Relaxed structures from a DFT study of the etch step (*O)3SiF + CHF3(g) → (*O)2SiF2 + *OCHF2 (CHF3 breaking the Si-O back bond) on α-cristobalite SiO2(101) with 4.9 F per nm²

They can include metastable forms, forms that only their symmetry keeps from distorting, and reference structures, such as a clean host or a free molecule. Many lattices were held, and may come from another functional. Learned potentials proposed many of the starting structures, and made any amorphous part.

A slab (1 C, 11 F, 9 H, 56 O and 32 Si atoms), relaxed in r2SCAN+rVV10 with the first 40 atoms held:
109
Lattice="12.8567 0 0 -2.0524 12.6918 0 0 0 22.5" pbc="T T F"
H 7.08 2.814 6
H 3.353 5.987 6
H -0.375 9.16 6
H 8.755 12.333 6
H 1.73 0.184 6.474
H 10.859 3.357 6.474
H 7.132 6.53 6.474
H 3.405 9.703 6.474
O 5.86 1.102 7.332
O 2.133 4.275 7.332
O 11.262 7.448 7.332
O 7.535 10.621 7.332
Si 6.589 2.542 7.355
Si 2.862 5.715 7.355
Si -0.866 8.888 7.355
Si 8.264 12.061 7.355
Si 2.254 0.295 7.843
O 9.267 0.518 7.774
Si 11.383 3.467 7.843
O 5.539 3.691 7.774
Si 7.656 6.64 7.843
O 1.812 6.864 7.774
Si 3.929 9.813 7.843
O 10.941 10.037 7.774
O 0 2.816 7.898
O 9.129 5.989 7.898
O 5.402 9.162 7.898
O 1.675 12.335 7.898
Si 5.232 0.017 8.345
O 2.383 1.84 8.29
Si 1.505 3.19 8.345
O 11.512 5.013 8.29
Si 10.634 6.363 8.345
O 7.785 8.186 8.29
Si 6.907 9.536 8.345
O 4.058 11.358 8.29
O 7.806 2.577 8.414
O 4.078 5.75 8.414
O 0.351 8.923 8.414
O 9.481 12.096 8.414
Si 9.104 1.72 8.845
Si 5.376 4.892 8.846
Si 1.649 8.064 8.845
Si 10.779 11.238 8.846
O 10.409 2.675 8.867
O 6.681 5.846 8.867
O 2.954 9.02 8.868
O -0.773 12.193 8.868
O 5.263 0.649 9.831
O 1.543 3.819 9.834
O 10.664 6.984 9.837
O 6.931 10.169 9.834
O 8.905 1.12 10.328
O 5.169 4.297 10.33
O 1.448 7.467 10.33
O 10.579 10.639 10.329
Si 4.716 0.352 11.319
O 0.268 2.088 11.31
Si 1 3.529 11.325
O 9.404 5.247 11.332
Si 10.127 6.692 11.331
O 5.675 8.413 11.295
Si 6.392 9.861 11.324
O 1.929 11.605 11.301
O 3.665 1.497 11.747
O -0.052 4.678 11.744
Si 9.529 1.253 11.815
O 7.27 3.774 11.849
Si 5.797 4.429 11.816
Si 2.072 7.609 11.816
O 9.072 7.838 11.752
Si -1.659 10.779 11.817
O 5.321 10.983 11.773
O 11.006 0.604 11.863
O 3.544 6.949 11.869
O -0.188 10.117 11.875
O 2.215 9.161 12.241
O -1.508 12.331 12.243
Si 12.509 0.976 12.299
O 9.659 2.799 12.258
Si 8.769 4.136 12.313
O 5.94 5.978 12.254
Si 5.051 7.315 12.297
Si 1.319 10.494 12.296
O 5.94 0.387 12.368
O 2.215 3.568 12.386
O 11.35 6.747 12.383
O 7.612 9.907 12.378
O 8.566 0.434 12.809
Si 3.516 2.712 12.801
O 4.823 3.645 12.829
Si -0.208 5.891 12.799
O 1.099 6.828 12.833
Si 8.915 9.058 12.798
O 10.219 9.999 12.829
Si 5.185 12.227 12.793
F 12.536 1.547 13.765
F 8.775 4.713 13.776
F 5.077 7.907 13.755
F 1.352 11.073 13.76
F 3.308 2.134 14.244
F -0.417 5.314 14.241
F 8.705 8.49 14.245
F 4.975 11.705 14.262
F 7.044 2.264 14.57
F 9.075 2.105 15.327
C 7.784 2.053 15.68
H 7.539 1.082 16.115
F 7.536 3.045 16.536

A slab (1 C, 11 F, 9 H, 56 O and 32 Si atoms), relaxed in r2SCAN+rVV10 with the first 40 atoms held:
109
Lattice="12.8567 0 0 -2.0524 12.6918 0 0 0 22.5" pbc="T T F"
H 7.08 2.814 6
H 3.353 5.987 6
H -0.375 9.16 6
H 8.755 12.333 6
H 1.73 0.184 6.474
H 10.859 3.357 6.474
H 7.132 6.53 6.474
H 3.405 9.703 6.474
O 5.86 1.102 7.332
O 2.133 4.275 7.332
O 11.262 7.448 7.332
O 7.535 10.621 7.332
Si 6.589 2.542 7.355
Si 2.862 5.715 7.355
Si -0.866 8.888 7.355
Si 8.264 12.061 7.355
Si 2.254 0.295 7.843
O 9.267 0.518 7.774
Si 11.383 3.467 7.843
O 5.539 3.691 7.774
Si 7.656 6.64 7.843
O 1.812 6.864 7.774
Si 3.929 9.813 7.843
O 10.941 10.037 7.774
O 0 2.816 7.898
O 9.129 5.989 7.898
O 5.402 9.162 7.898
O 1.675 12.335 7.898
Si 5.232 0.017 8.345
O 2.383 1.84 8.29
Si 1.505 3.19 8.345
O 11.512 5.013 8.29
Si 10.634 6.363 8.345
O 7.785 8.186 8.29
Si 6.907 9.536 8.345
O 4.058 11.358 8.29
O 7.806 2.577 8.414
O 4.078 5.75 8.414
O 0.351 8.923 8.414
O 9.481 12.096 8.414
Si 5.375 4.892 8.847
Si 1.647 8.059 8.844
Si 10.77 11.236 8.84
Si 9.102 1.711 8.855
O 10.403 2.674 8.866
O 6.68 5.847 8.867
O 2.949 9.022 8.871
O -0.774 12.184 8.869
O 1.6 3.92 9.785
O 10.7 7.028 9.818
O 6.918 10.177 9.84
O 5.258 0.615 9.851
O 5.189 4.288 10.335
O 1.457 7.398 10.301
O 10.486 10.636 10.309
O 8.946 1.101 10.357
O 0.799 1.965 11.204
O 9.479 5.22 11.199
Si 4.717 0.3 11.339
Si 1.21 3.519 11.293
Si 10.211 6.652 11.306
O 5.774 8.389 11.332
O 1.937 11.549 11.334
O 11.352 0.849 11.44
Si 6.489 9.838 11.359
O -0.178 10.003 11.58
Si 9.832 1.296 11.697
Si -1.623 10.697 11.738
O 3.714 1.471 11.798
O 7.366 3.765 11.758
Si 5.886 4.401 11.793
O 0.004 4.459 11.814
O 3.606 6.944 11.802
Si 2.094 7.514 11.782
O 9.149 7.741 11.832
O 5.467 10.944 11.934
Si -0.054 0.967 12.129
O 9.787 2.828 12.178
Si 8.863 4.134 12.211
O 2.134 9.057 12.228
Si 1.246 10.391 12.227
O -1.397 12.225 12.204
O 2.454 3.708 12.304
O 5.989 5.944 12.258
O 11.454 6.616 12.329
Si 5.1 7.283 12.289
O 7.759 9.872 12.346
O 5.939 0.257 12.407
Si 3.634 2.732 12.806
O 5.013 3.552 12.847
Si -0.137 5.738 12.797
O 1.195 6.637 12.787
Si 9.023 9.003 12.826
O 10.365 9.883 12.817
O 9.248 0.335 12.896
Si 4.603 11.67 13.064
F -0.098 1.621 13.56
F 3.545 10.638 13.605
F 8.867 4.733 13.666
F 0.972 10.929 13.68
F 5.084 7.852 13.758
F 9.038 12.178 13.868
C 9.909 0.149 14.083
F 3.323 2.219 14.253
F -0.378 5.243 14.263
F 8.771 8.51 14.292
F 5.301 12.097 14.401
F 10.228 1.34 14.637
H 7.268 12.257 14.779

A slab (1 C, 11 F, 9 H, 56 O and 32 Si atoms), relaxed in r2SCAN+rVV10 with the first 40 atoms held:
109
Lattice="12.8567 0 0 -2.0524 12.6918 0 0 0 22.5" pbc="T T F"
H 7.08 2.814 6
H 3.353 5.987 6
H -0.375 9.16 6
H 8.755 12.333 6
H 1.73 0.184 6.474
H 10.859 3.357 6.474
H 7.132 6.53 6.474
H 3.405 9.703 6.474
O 5.86 1.102 7.332
O 2.133 4.275 7.332
O 11.262 7.448 7.332
O 7.535 10.621 7.332
Si 6.589 2.542 7.355
Si 2.862 5.715 7.355
Si -0.866 8.888 7.355
Si 8.264 12.061 7.355
Si 2.254 0.295 7.843
O 9.267 0.518 7.774
Si 11.383 3.467 7.843
O 5.539 3.691 7.774
Si 7.656 6.64 7.843
O 1.812 6.864 7.774
Si 3.929 9.813 7.843
O 10.941 10.037 7.774
O 0 2.816 7.898
O 9.129 5.989 7.898
O 5.402 9.162 7.898
O 1.675 12.335 7.898
Si 5.232 0.017 8.345
O 2.383 1.84 8.29
Si 1.505 3.19 8.345
O 11.512 5.013 8.29
Si 10.634 6.363 8.345
O 7.785 8.186 8.29
Si 6.907 9.536 8.345
O 4.058 11.358 8.29
O 7.806 2.577 8.414
O 4.078 5.75 8.414
O 0.351 8.923 8.414
O 9.481 12.096 8.414
Si 9.104 1.719 8.846
Si 5.377 4.893 8.846
Si 1.65 8.064 8.844
Si 10.78 11.238 8.846
O 10.409 2.673 8.868
O 6.681 5.847 8.867
O 2.953 9.021 8.867
O -0.773 12.193 8.867
O 5.262 0.647 9.834
O 1.531 3.818 9.835
O 10.664 6.992 9.834
O 6.942 10.168 9.833
O 8.895 1.126 10.331
O 5.17 4.304 10.333
O 1.452 7.453 10.322
O 10.582 10.645 10.333
Si 4.683 0.387 11.316
O 0.209 2.124 11.316
Si 0.961 3.556 11.321
O 9.337 5.291 11.305
Si 10.09 6.722 11.317
O 5.604 8.464 11.287
Si 6.363 9.891 11.312
O 1.859 11.66 11.31
O 3.657 1.565 11.712
O -0.08 4.721 11.72
O 9.049 7.891 11.71
O 5.321 11.059 11.71
Si 9.493 1.288 11.826
Si 5.769 4.468 11.828
Si 2.044 7.632 11.818
Si -1.689 10.809 11.832
O 10.96 0.623 11.907
O 7.234 3.797 11.909
O 3.511 6.965 11.92
O -0.221 10.144 11.937
O 9.638 2.842 12.237
O 5.922 6.025 12.235
O 2.204 9.2 12.172
O -1.542 12.366 12.237
Si 12.471 1.007 12.313
Si 8.746 4.179 12.309
Si 5.022 7.355 12.302
Si 1.299 10.52 12.301
O 5.889 0.404 12.391
O 2.167 3.592 12.393
O 11.289 6.755 12.396
O 7.557 9.916 12.397
O 8.498 0.517 12.833
Si 3.482 2.754 12.793
O 4.775 3.709 12.84
Si -0.248 5.92 12.792
O 1.037 6.882 12.82
Si 8.879 9.081 12.79
O 10.164 10.046 12.832
Si 5.153 12.256 12.779
F 12.516 1.576 13.778
F 8.8 4.754 13.772
F 5.096 7.957 13.757
F 1.409 11.057 13.779
F 3.285 2.141 14.222
F -0.438 5.323 14.228
F 8.687 8.473 14.222
F 4.947 11.641 14.213
F 2.405 8.216 14.958
H 3.609 9.798 15.268
C 3.044 9.041 15.815
F 3.851 8.297 16.577
F 2.12 9.607 16.6

A slab (1 C, 11 F, 9 H, 56 O and 32 Si atoms), relaxed in r2SCAN+rVV10 with the first 40 atoms held:
109
Lattice="12.8567 0 0 -2.0524 12.6918 0 0 0 22.5" pbc="T T F"
H 7.08 2.814 6
H 3.353 5.987 6
H -0.375 9.16 6
H 8.755 12.333 6
H 1.73 0.184 6.474
H 10.859 3.357 6.474
H 7.132 6.53 6.474
H 3.405 9.703 6.474
O 5.86 1.102 7.332
O 2.133 4.275 7.332
O 11.262 7.448 7.332
O 7.535 10.621 7.332
Si 6.589 2.542 7.355
Si 2.862 5.715 7.355
Si -0.866 8.888 7.355
Si 8.264 12.061 7.355
Si 2.254 0.295 7.843
O 9.267 0.518 7.774
Si 11.383 3.467 7.843
O 5.539 3.691 7.774
Si 7.656 6.64 7.843
O 1.812 6.864 7.774
Si 3.929 9.813 7.843
O 10.941 10.037 7.774
O 0 2.816 7.898
O 9.129 5.989 7.898
O 5.402 9.162 7.898
O 1.675 12.335 7.898
Si 5.232 0.017 8.345
O 2.383 1.84 8.29
Si 1.505 3.19 8.345
O 11.512 5.013 8.29
Si 10.634 6.363 8.345
O 7.785 8.186 8.29
Si 6.907 9.536 8.345
O 4.058 11.358 8.29
O 7.806 2.577 8.414
O 4.078 5.75 8.414
O 0.351 8.923 8.414
O 9.481 12.096 8.414
Si 9.104 1.719 8.846
Si 5.377 4.892 8.845
Si 1.649 8.065 8.846
Si 10.779 11.238 8.845
O 10.409 2.673 8.867
O 6.681 5.847 8.867
O 2.954 9.02 8.868
O -0.773 12.193 8.868
O 5.263 0.646 9.834
O 1.537 3.818 9.835
O 10.666 6.992 9.834
O 6.931 10.165 9.835
O 8.899 1.122 10.329
O 5.175 4.299 10.331
O 1.444 7.47 10.331
O 10.575 10.641 10.329
Si 4.707 0.353 11.318
O 0.24 2.093 11.304
Si 0.975 3.531 11.32
O 9.384 5.26 11.306
Si 10.111 6.702 11.322
O 5.643 8.436 11.309
Si 6.377 9.877 11.324
O 1.917 11.606 11.3
O 3.648 1.499 11.732
O -0.071 4.685 11.735
O 9.059 7.854 11.736
O 5.322 11.021 11.748
Si 9.511 1.263 11.821
Si 5.791 4.445 11.821
Si 2.055 7.613 11.822
Si -1.672 10.786 11.82
O 10.984 0.604 11.879
O 7.263 3.793 11.879
O 3.525 6.952 11.884
O -0.201 10.124 11.886
O 9.654 2.813 12.248
O 2.199 9.165 12.248
O -1.524 12.339 12.242
Si 12.49 0.981 12.301
Si 8.771 4.155 12.31
O 5.924 5.995 12.254
Si 5.032 7.33 12.308
Si 1.307 10.501 12.302
O 5.916 0.395 12.384
O 2.186 3.563 12.388
O 11.325 6.747 12.385
O 7.594 9.914 12.383
O 8.538 0.468 12.822
Si 3.497 2.718 12.778
O 4.801 3.653 12.816
Si -0.23 5.894 12.796
O 1.075 6.833 12.832
Si 8.898 9.064 12.795
O 10.201 10.008 12.828
Si 5.17 12.239 12.801
F 12.529 1.559 13.764
F 8.828 4.745 13.766
F 5.06 7.911 13.77
F 1.345 11.087 13.762
F 3.319 2.141 14.232
F -0.434 5.307 14.235
F 8.694 8.482 14.236
F 4.956 11.668 14.245
F 7.065 2.325 14.535
F 6.331 4.228 15.289
C 6.363 2.911 15.531
H 5.354 2.496 15.574
F 7.02 2.706 16.673

A slab (1 C, 11 F, 9 H, 56 O and 32 Si atoms), relaxed in r2SCAN+rVV10 with the first 40 atoms held:
109
Lattice="12.8567 0 0 -2.0524 12.6918 0 0 0 22.5" pbc="T T F"
H 7.08 2.814 6
H 3.353 5.987 6
H -0.375 9.16 6
H 8.755 12.333 6
H 1.73 0.184 6.474
H 10.859 3.357 6.474
H 7.132 6.53 6.474
H 3.405 9.703 6.474
O 5.86 1.102 7.332
O 2.133 4.275 7.332
O 11.262 7.448 7.332
O 7.535 10.621 7.332
Si 6.589 2.542 7.355
Si 2.862 5.715 7.355
Si -0.866 8.888 7.355
Si 8.264 12.061 7.355
Si 2.254 0.295 7.843
O 9.267 0.518 7.774
Si 11.383 3.467 7.843
O 5.539 3.691 7.774
Si 7.656 6.64 7.843
O 1.812 6.864 7.774
Si 3.929 9.813 7.843
O 10.941 10.037 7.774
O 0 2.816 7.898
O 9.129 5.989 7.898
O 5.402 9.162 7.898
O 1.675 12.335 7.898
Si 5.232 0.017 8.345
O 2.383 1.84 8.29
Si 1.505 3.19 8.345
O 11.512 5.013 8.29
Si 10.634 6.363 8.345
O 7.785 8.186 8.29
Si 6.907 9.536 8.345
O 4.058 11.358 8.29
O 7.806 2.577 8.414
O 4.078 5.75 8.414
O 0.351 8.923 8.414
O 9.481 12.096 8.414
Si 9.104 1.719 8.847
Si 5.376 4.893 8.843
Si 1.649 8.065 8.846
Si 10.779 11.238 8.846
O 10.408 2.674 8.868
O 6.682 5.846 8.868
O 2.954 9.019 8.867
O -0.773 12.193 8.867
O 5.265 0.646 9.835
O 1.534 3.82 9.833
O 10.664 6.993 9.834
O 6.949 10.163 9.832
O 8.899 1.128 10.334
O 5.167 4.298 10.328
O 1.444 7.474 10.332
O 10.574 10.647 10.332
Si 4.697 0.376 11.321
O 0.213 2.127 11.318
Si 0.969 3.556 11.321
O 9.348 5.304 11.327
Si 10.103 6.735 11.324
O 5.623 8.471 11.314
Si 6.377 9.9 11.317
O 1.893 11.639 11.309
O 3.658 1.544 11.72
O -0.068 4.724 11.72
O 9.062 7.901 11.72
O 5.34 11.076 11.692
Si 9.497 1.29 11.829
Si 5.769 4.465 11.818
Si 2.047 7.638 11.825
Si -1.681 10.812 11.825
O 10.964 0.627 11.912
O 7.239 3.798 11.9
O 3.517 6.975 11.898
O -0.213 10.146 11.903
O 9.643 2.848 12.234
O 5.919 6.019 12.228
O 2.193 9.193 12.233
O -1.535 12.369 12.229
Si 12.477 1.008 12.315
Si 8.75 4.182 12.311
Si 5.025 7.354 12.31
Si 1.296 10.526 12.311
O 5.902 0.408 12.397
O 2.182 3.59 12.386
O 11.312 6.768 12.39
O 7.578 9.938 12.393
O 8.496 0.535 12.841
Si 3.488 2.74 12.793
O 4.792 3.686 12.834
Si -0.236 5.92 12.795
O 1.061 6.87 12.838
Si 8.891 9.096 12.797
O 10.185 10.049 12.838
Si 5.163 12.25 12.787
F 12.528 1.574 13.781
F 8.771 4.73 13.786
F 5.074 7.918 13.776
F 1.346 11.1 13.774
F 3.289 2.145 14.227
H 6.852 2.605 14.183
F -0.441 5.317 14.226
F 8.69 8.49 14.228
F 4.98 11.61 14.204
C 6.737 2.439 15.257
F 6.004 1.339 15.476
F 7.932 2.276 15.838
F 6.122 3.48 15.828

A slab (1 C, 11 F, 9 H, 56 O and 32 Si atoms), relaxed in r2SCAN+rVV10 with the first 40 atoms held:
109
Lattice="12.8567 0 0 -2.0524 12.6918 0 0 0 22.5" pbc="T T F"
H 7.08 2.814 6
H 3.353 5.987 6
H -0.375 9.16 6
H 8.755 12.333 6
H 1.73 0.184 6.474
H 10.859 3.357 6.474
H 7.132 6.53 6.474
H 3.405 9.703 6.474
O 5.86 1.102 7.332
O 2.133 4.275 7.332
O 11.262 7.448 7.332
O 7.535 10.621 7.332
Si 6.589 2.542 7.355
Si 2.862 5.715 7.355
Si -0.866 8.888 7.355
Si 8.264 12.061 7.355
Si 2.254 0.295 7.843
O 9.267 0.518 7.774
Si 11.383 3.467 7.843
O 5.539 3.691 7.774
Si 7.656 6.64 7.843
O 1.812 6.864 7.774
Si 3.929 9.813 7.843
O 10.941 10.037 7.774
O 0 2.816 7.898
O 9.129 5.989 7.898
O 5.402 9.162 7.898
O 1.675 12.335 7.898
Si 5.232 0.017 8.345
O 2.383 1.84 8.29
Si 1.505 3.19 8.345
O 11.512 5.013 8.29
Si 10.634 6.363 8.345
O 7.785 8.186 8.29
Si 6.907 9.536 8.345
O 4.058 11.358 8.29
O 7.806 2.577 8.414
O 4.078 5.75 8.414
O 0.351 8.923 8.414
O 9.481 12.096 8.414
Si 9.103 1.719 8.845
Si 5.377 4.892 8.846
Si 1.65 8.065 8.846
Si 10.779 11.238 8.845
O 10.408 2.674 8.868
O 6.682 5.847 8.867
O 2.954 9.02 8.868
O -0.773 12.193 8.868
O 5.263 0.646 9.833
O 1.539 3.818 9.835
O 10.666 6.988 9.836
O 6.934 10.165 9.835
O 8.897 1.12 10.328
O 5.176 4.298 10.33
O 1.447 7.467 10.33
O 10.577 10.641 10.329
Si 4.718 0.353 11.324
O 0.252 2.086 11.303
Si 0.988 3.525 11.323
O 9.395 5.253 11.319
Si 10.121 6.697 11.326
O 5.66 8.427 11.307
Si 6.387 9.871 11.324
O 1.937 11.602 11.309
O 3.659 1.493 11.746
O -0.064 4.674 11.741
O 9.067 7.844 11.745
Si 9.519 1.251 11.815
Si 5.791 4.436 11.821
Si 2.065 7.607 11.819
Si -1.661 10.782 11.818
O 5.328 11.009 11.754
O 10.994 0.598 11.862
O 7.266 3.785 11.871
O 3.537 6.948 11.875
O -0.189 10.123 11.874
O 2.208 9.157 12.248
O -1.517 12.333 12.247
Si 12.497 0.976 12.295
O 9.659 2.801 12.251
Si 8.772 4.14 12.304
O 5.935 5.986 12.253
Si 5.043 7.321 12.304
Si 1.318 10.495 12.302
O 5.939 0.397 12.378
O 2.198 3.557 12.389
O 11.338 6.743 12.384
O 7.607 9.912 12.38
O 8.556 0.451 12.823
Si 3.506 2.709 12.799
O 4.806 3.651 12.817
Si -0.218 5.887 12.796
O 1.089 6.823 12.831
Si 8.91 9.062 12.795
O 10.217 10 12.827
Si 5.181 12.231 12.803
F 12.515 1.554 13.76
F 8.818 4.716 13.772
F 5.07 7.904 13.765
F 1.344 11.071 13.767
F 3.308 2.135 14.244
F -0.429 5.308 14.239
F 8.706 8.488 14.24
F 4.967 11.664 14.249
F 7.215 2.393 14.572
F 6.319 4.241 15.284
C 7.023 3.166 15.663
H 7.983 3.464 16.088
F 6.297 2.47 16.537

A slab (1 C, 11 F, 9 H, 56 O and 32 Si atoms), relaxed in r2SCAN+rVV10 with the first 40 atoms held:
109
Lattice="12.8567 0 0 -2.0524 12.6918 0 0 0 22.5" pbc="T T F"
H 7.08 2.814 6
H 3.353 5.987 6
H -0.375 9.16 6
H 8.755 12.333 6
H 1.73 0.184 6.474
H 10.859 3.357 6.474
H 7.132 6.53 6.474
H 3.405 9.703 6.474
O 5.86 1.102 7.332
O 2.133 4.275 7.332
O 11.262 7.448 7.332
O 7.535 10.621 7.332
Si 6.589 2.542 7.355
Si 2.862 5.715 7.355
Si -0.866 8.888 7.355
Si 8.264 12.061 7.355
Si 2.254 0.295 7.843
O 9.267 0.518 7.774
Si 11.383 3.467 7.843
O 5.539 3.691 7.774
Si 7.656 6.64 7.843
O 1.812 6.864 7.774
Si 3.929 9.813 7.843
O 10.941 10.037 7.774
O 0 2.816 7.898
O 9.129 5.989 7.898
O 5.402 9.162 7.898
O 1.675 12.335 7.898
Si 5.232 0.017 8.345
O 2.383 1.84 8.29
Si 1.505 3.19 8.345
O 11.512 5.013 8.29
Si 10.634 6.363 8.345
O 7.785 8.186 8.29
Si 6.907 9.536 8.345
O 4.058 11.358 8.29
O 7.806 2.577 8.414
O 4.078 5.75 8.414
O 0.351 8.923 8.414
O 9.481 12.096 8.414
Si 5.375 4.893 8.845
Si 1.646 8.058 8.843
Si 10.771 11.237 8.842
Si 9.101 1.712 8.854
O 10.407 2.667 8.861
O 6.679 5.848 8.865
O 2.95 9.02 8.87
O -0.773 12.183 8.868
O 1.579 3.884 9.802
O 10.733 7.061 9.799
O 6.936 10.16 9.842
O 5.254 0.598 9.864
O 5.179 4.295 10.331
O 1.441 7.393 10.298
O 10.48 10.663 10.32
O 8.934 1.116 10.357
O 9.219 5.479 11.142
O 0.435 2.098 11.248
Si 4.649 0.342 11.342
Si 1.061 3.582 11.296
Si 10.119 6.81 11.264
Si 6.401 9.906 11.341
O 1.798 11.626 11.332
O 5.613 8.493 11.353
Si 9.678 1.481 11.745
O 3.672 1.564 11.726
O -0.068 4.648 11.723
O 9.155 8.024 11.681
O -0.29 10.046 11.738
O 11.116 0.759 11.81
Si 5.817 4.463 11.81
Si 2.015 7.574 11.797
Si -1.706 10.806 11.781
O 5.422 11.113 11.772
O 9.829 3.08 11.887
O 7.299 3.825 11.855
O 3.51 6.972 11.901
Si 8.808 4.296 12.145
Si 12.641 1.027 12.249
O 5.93 6.025 12.213
O 2.071 9.134 12.157
O -1.441 12.348 12.168
Si 5.018 7.346 12.316
Si 1.178 10.457 12.26
O 2.277 3.681 12.353
O 11.287 6.689 12.367
O 7.59 9.939 12.427
O 5.811 0.268 12.481
Si 3.539 2.776 12.788
O 4.871 3.672 12.844
Si -0.258 5.852 12.783
O 1.046 6.791 12.816
Si 8.928 9.141 12.815
O 10.18 10.145 12.884
O 8.784 0.924 12.999
Si 4.58 11.682 13.009
F 3.586 10.563 13.499
F 8.961 4.832 13.616
F -0.119 1.591 13.713
F 1.024 10.984 13.735
F 5.066 7.879 13.797
F 3.289 2.193 14.222
F -0.473 5.271 14.222
F 8.748 8.482 14.225
C 8.924 1.401 14.281
F 5.377 11.932 14.334
F 10.111 2.052 14.424
F 7.946 2.308 14.516
H 8.871 0.606 15.017

A slab (1 C, 11 F, 9 H, 56 O and 32 Si atoms), relaxed in r2SCAN+rVV10 with the first 40 atoms held:
109
Lattice="12.8567 0 0 -2.0524 12.6918 0 0 0 22.5" pbc="T T F"
H 7.08 2.814 6
H 3.353 5.987 6
H -0.375 9.16 6
H 8.755 12.333 6
H 1.73 0.184 6.474
H 10.859 3.357 6.474
H 7.132 6.53 6.474
H 3.405 9.703 6.474
O 5.86 1.102 7.332
O 2.133 4.275 7.332
O 11.262 7.448 7.332
O 7.535 10.621 7.332
Si 6.589 2.542 7.355
Si 2.862 5.715 7.355
Si -0.866 8.888 7.355
Si 8.264 12.061 7.355
Si 2.254 0.295 7.843
O 9.267 0.518 7.774
Si 11.383 3.467 7.843
O 5.539 3.691 7.774
Si 7.656 6.64 7.843
O 1.812 6.864 7.774
Si 3.929 9.813 7.843
O 10.941 10.037 7.774
O 0 2.816 7.898
O 9.129 5.989 7.898
O 5.402 9.162 7.898
O 1.675 12.335 7.898
Si 5.232 0.017 8.345
O 2.383 1.84 8.29
Si 1.505 3.19 8.345
O 11.512 5.013 8.29
Si 10.634 6.363 8.345
O 7.785 8.186 8.29
Si 6.907 9.536 8.345
O 4.058 11.358 8.29
O 7.806 2.577 8.414
O 4.078 5.75 8.414
O 0.351 8.923 8.414
O 9.481 12.096 8.414
Si 5.375 4.891 8.848
Si 1.647 8.059 8.844
Si 10.771 11.236 8.839
Si 9.102 1.712 8.854
O 10.402 2.676 8.865
O 6.68 5.847 8.867
O 2.95 9.022 8.871
O -0.774 12.185 8.869
O 5.262 0.626 9.845
O 1.597 3.91 9.79
O 10.693 7.016 9.824
O 6.912 10.184 9.839
O 5.192 4.288 10.336
O 1.462 7.404 10.306
O 10.491 10.628 10.304
O 8.955 1.099 10.355
O 0.857 1.948 11.246
O 9.585 5.143 11.229
Si 4.748 0.291 11.337
Si 1.248 3.508 11.309
Si 10.248 6.61 11.319
O 5.832 8.347 11.308
O 1.982 11.534 11.329
O 11.385 0.874 11.395
Si 6.515 9.81 11.36
O -0.145 10.008 11.541
Si 9.852 1.252 11.692
O 7.399 3.773 11.711
Si -1.6 10.673 11.724
O 3.738 1.442 11.825
Si 5.911 4.386 11.785
O 3.635 6.949 11.769
Si 2.121 7.513 11.778
O 0.044 4.438 11.852
O 9.157 7.657 11.873
O 5.474 10.867 11.988
Si -0.04 0.952 12.131
Si 8.886 4.093 12.228
O 2.159 9.053 12.239
Si 1.27 10.386 12.215
O -1.399 12.201 12.207
O 9.755 2.749 12.267
O 2.515 3.713 12.287
O 5.998 5.92 12.278
O 11.513 6.622 12.316
Si 5.127 7.269 12.274
O 7.809 9.841 12.317
O 5.995 0.247 12.375
O 9.311 0.191 12.823
Si 3.673 2.72 12.81
O 5.069 3.51 12.841
Si -0.094 5.736 12.81
O 1.246 6.623 12.794
Si 9.056 8.958 12.82
O 10.416 9.809 12.787
Si 4.623 11.666 13.079
F -0.136 1.598 13.564
F 8.846 4.718 13.672
F 5.098 7.866 13.733
F 3.537 10.682 13.653
F 0.966 10.928 13.661
F 9.143 12.105 13.776
C 7.893 12.619 14.008
F 3.346 2.234 14.263
F -0.355 5.266 14.281
F 8.791 8.52 14.303
F 5.326 12.14 14.398
H 7.347 11.894 14.599
F 10.121 1.065 14.711
